Relaxed surfaces of SnO2 (P42/mnm)

Miller indices refer to the conventional cell with roughly a = 4.7 Å, c = 3.2 Å. A slab's termination, or an adsorbate's site, needn't be the most stable one. Unless it was free, the lattice is the bulk crystal's, which may come from another functional.

A (110) slab with H added as an adsorbate (HO24Sn12, net moment 0.2 μB), relaxed in r2SCAN with the first 22 atoms held:
37
Lattice="6.4014 0 0 0 6.7317 0 0 0 23.6248" pbc="T T F"
O 0 0 5.883
O 3.201 0 5.883
O 1.6 2.119 7.031
O 4.801 2.119 7.031
O 1.6 4.613 7.031
O 4.801 4.613 7.031
Sn 1.6 0 7.052
Sn 4.801 0 7.052
Sn 0 3.366 7.267
Sn 3.201 3.366 7.267
O 0 0 8.505
O 3.201 0 8.505
O 0 3.366 9.259
O 3.201 3.366 9.259
Sn 0 0 10.562
Sn 3.201 0 10.562
O 1.6 1.336 10.562
O 4.801 1.336 10.562
Sn 1.6 3.366 10.562
Sn 4.801 3.366 10.562
O 1.6 5.396 10.562
O 4.801 5.396 10.562
O 0 3.36 11.866
O 3.2 3.357 11.9
O 3.2 0.023 12.611
O 0 0.003 12.712
Sn -0.001 3.39 13.854
Sn 3.2 3.366 13.922
Sn 1.647 0.009 14.018
Sn 4.752 0.008 14.02
O 1.579 4.66 14.104
O 4.821 4.66 14.105
O 1.558 2.096 14.172
O 4.842 2.095 14.168
O 3.199 0.014 15.262
O 6.4 6.659 15.367
H 0 0.563 16.091

A (110) slab with H added as an adsorbate (HO24Sn12, net moment 1 μB), relaxed in HSE06+D4 with the first 22 atoms held:
37
Lattice="6.4014 0 0 0 6.7317 0 0 0 23.6248" pbc="T T F"
O 0 0 5.883
O 3.201 0 5.883
O 1.6 2.119 7.031
O 4.801 2.119 7.031
O 1.6 4.613 7.031
O 4.801 4.613 7.031
Sn 1.6 0 7.052
Sn 4.801 0 7.052
Sn 0 3.366 7.267
Sn 3.201 3.366 7.267
O 0 0 8.505
O 3.201 0 8.505
O 0 3.366 9.259
O 3.201 3.366 9.259
Sn 0 0 10.562
Sn 3.201 0 10.562
O 1.6 1.336 10.562
O 4.801 1.336 10.562
Sn 1.6 3.366 10.562
Sn 4.801 3.366 10.562
O 1.6 5.396 10.562
O 4.801 5.396 10.562
O 0 3.357 11.803
O 3.201 3.357 11.9
O 0 0.014 12.649
O 3.201 0.024 12.573
Sn 0 3.389 13.768
Sn 1.637 0.011 13.952
Sn 4.764 0.011 13.953
Sn 3.201 3.375 13.989
O 1.519 4.683 13.983
O 4.883 4.683 13.983
O 1.499 2.076 14.056
O 4.903 2.076 14.056
O 3.2 0.015 15.171
O 0 6.661 15.299
H 0.002 0.571 16.012

A (110) slab with H added as an adsorbate (HO24Sn12), relaxed in HSE06+D4 with the first 22 atoms held:
37
Lattice="6.4014 0 0 0 6.7317 0 0 0 23.6248" pbc="T T F"
O 0 0 5.883
O 3.201 0 5.883
O 1.6 2.119 7.031
O 4.801 2.119 7.031
O 1.6 4.613 7.031
O 4.801 4.613 7.031
Sn 1.6 0 7.052
Sn 4.801 0 7.052
Sn 0 3.366 7.267
Sn 3.201 3.366 7.267
O 0 0 8.505
O 3.201 0 8.505
O 0 3.366 9.259
O 3.201 3.366 9.259
Sn 0 0 10.562
Sn 3.201 0 10.562
O 1.6 1.336 10.562
O 4.801 1.336 10.562
Sn 1.6 3.366 10.562
Sn 4.801 3.366 10.562
O 1.6 5.396 10.562
O 4.801 5.396 10.562
O 0 3.36 11.848
O 3.201 3.358 11.879
O 3.201 0.021 12.591
O 0 0.007 12.69
Sn 0 3.389 13.827
Sn 3.201 3.369 13.889
Sn 1.65 0.009 13.983
Sn 4.752 0.01 13.984
O 1.562 2.098 14.12
O 4.839 2.098 14.12
O 1.579 4.659 14.06
O 4.822 4.659 14.061
O 3.2 0.016 15.216
O 0 6.661 15.318
H -0.001 0.526 16.069
